Relaxed surfaces of Mn2FeSbO6 (P21/c)

Miller indices refer to the conventional cell with roughly a = 5.3 Å, b = 5.5 Å, c = 9.4 Å, beta = 124.2°. A slab's termination, or an adsorbate's site, needn't be the most stable one. Unless it was free, the lattice is the bulk crystal's, which may come from another functional.

A (012) slab (16 Fe, 32 Mn, 96 O and 16 Sb atoms), relaxed in r2SCAN+U with the first 60 atoms held:
160
Lattice="10.4806 0 0 0.0828 13.2435 0 0 0 27.0787" pbc="T T F"
O 4.301 3.339 11.393
O 9.541 3.339 11.393
Mn 2.65 12.376 11.436
Mn 7.891 12.376 11.436
O 0.699 5.833 11.464
O 5.94 5.833 11.464
Sb 2.662 2.241 11.612
Sb 7.902 2.241 11.612
Fe 2.703 8.863 11.612
Fe 7.943 8.863 11.612
O 1.022 1.143 11.831
O 6.263 1.143 11.831
Mn 2.756 5.35 11.788
Mn 7.996 5.35 11.788
O 4.707 11.893 11.76
O 9.947 11.893 11.76
O 3.681 7.232 12.198
O 8.921 7.232 12.198
O 1.051 8.304 12.652
O 6.291 8.304 12.652
O 3.625 1.189 12.989
O 8.865 1.189 12.989
O 2.038 3.584 12.962
O 7.279 3.584 12.962
Mn 0.155 10.205 13.044
Mn 5.396 10.205 13.044
Fe 0.033 0.041 13.173
Fe 5.273 0.041 13.173
Sb 0.075 6.663 13.173
Sb 5.315 6.663 13.173
Mn 5.234 3.12 13.302
Mn 10.474 3.12 13.302
O 3.351 9.741 13.384
O 8.591 9.741 13.384
O 1.765 12.136 13.357
O 7.005 12.136 13.357
O 4.338 5.021 13.694
O 9.579 5.021 13.694
O 1.709 6.093 14.149
O 6.949 6.093 14.149
O 4.367 12.182 14.516
O 9.607 12.182 14.516
O 0.683 1.432 14.586
O 5.923 1.432 14.586
Mn 2.634 7.975 14.559
Mn 7.874 7.975 14.559
Fe 2.686 4.462 14.734
Fe 7.927 4.462 14.734
Sb 2.728 11.084 14.734
Sb 7.968 11.084 14.734
Mn 2.739 0.949 14.91
Mn 7.979 0.949 14.91
O 4.69 7.492 14.882
O 9.93 7.492 14.882
O 1.088 9.986 14.953
O 6.329 9.986 14.953
O 3.664 2.831 15.32
O 8.904 2.831 15.32
O 1.035 3.904 15.774
O 6.275 3.904 15.774
O 2.903 4.869 7.351
O 8.144 4.869 7.351
O 2.613 1.391 7.644
O 7.854 1.391 7.644
O 3.394 7.954 7.757
O 8.634 7.954 7.757
Mn 2.993 3.139 7.978
Mn 8.233 3.139 7.978
O 1.069 10.258 8.447
O 6.31 10.258 8.447
Sb 2.606 6.404 8.456
Sb 7.847 6.404 8.456
O 4.676 3.088 8.715
O 9.916 3.088 8.715
Fe 2.696 13.186 8.687
Fe 7.937 13.186 8.687
O 0.776 5.952 8.795
O 6.016 5.952 8.795
Mn 2.729 9.616 8.93
Mn 7.969 9.616 8.93
O 3.644 11.479 8.932
O 8.884 11.479 8.932
O 0.952 12.848 9.453
O 6.192 12.848 9.453
Mn 0.086 1.531 9.917
Mn 5.327 1.531 9.917
O 3.667 5.725 9.931
O 8.907 5.725 9.931
O 2.006 8.086 9.922
O 7.247 8.086 9.922
Sb 0.125 11.097 9.938
Sb 5.365 11.097 9.938
Fe 0.057 4.464 9.951
Fe 5.297 4.464 9.951
O 1.715 3.202 10.116
O 6.956 3.202 10.116
Mn 5.239 7.478 10.098
Mn 10.479 7.478 10.098
O 3.332 0.82 10.306
O 8.572 0.82 10.306
O 4.297 9.392 10.308
O 9.537 9.392 10.308
O 1.7 10.557 11.078
O 6.941 10.557 11.078
O 2.034 12.438 16.06
O 7.274 12.438 16.06
Mn 0.213 5.86 16.152
Mn 5.453 5.86 16.152
O 3.704 10.105 16.158
O 8.944 10.105 16.158
Sb 0.035 2.237 16.307
Sb 5.275 2.237 16.307
Fe 0.13 8.911 16.33
Fe 5.371 8.911 16.33
O 3.428 5.375 16.519
O 8.668 5.375 16.519
O 1.675 7.587 16.457
O 6.915 7.587 16.457
Mn 5.234 11.917 16.516
Mn 10.474 11.917 16.516
O 4.254 0.62 16.766
O 9.494 0.62 16.766
O 1.674 1.786 17.362
O 6.915 1.786 17.362
Mn 2.588 3.635 17.491
Mn 7.829 3.635 17.491
O 4.292 7.876 17.579
O 9.532 7.877 17.579
O 0.853 10.335 17.809
O 6.093 10.335 17.809
Fe 2.698 13.144 17.751
Fe 7.939 13.144 17.751
Sb 2.738 6.682 17.916
Sb 7.979 6.682 17.915
O 4.545 3.055 17.996
O 9.785 3.055 17.996
O 1.333 5.275 18.117
O 6.573 5.275 18.117
Mn 2.869 9.742 18.249
Mn 8.109 9.742 18.249
O 3.849 11.781 18.47
O 9.089 11.781 18.47
O 1.262 13.007 18.948
O 6.503 13.007 18.948
Fe 5.218 4.463 19.214
Fe 10.458 4.463 19.214
O 1.908 7.899 19.151
O 7.148 7.899 19.151
O 3.979 5.909 19.309
O 9.219 5.908 19.31
Mn 0.658 1.59 19.397
Mn 5.898 1.59 19.397
Mn 5.168 7.754 19.51
Mn 10.408 7.754 19.51
Sb 0.132 11.084 19.588
Sb 5.372 11.084 19.588
O 4.236 9.485 19.832
O 9.476 9.485 19.832
O 0.74 3.279 20.312
O 5.98 3.279 20.312
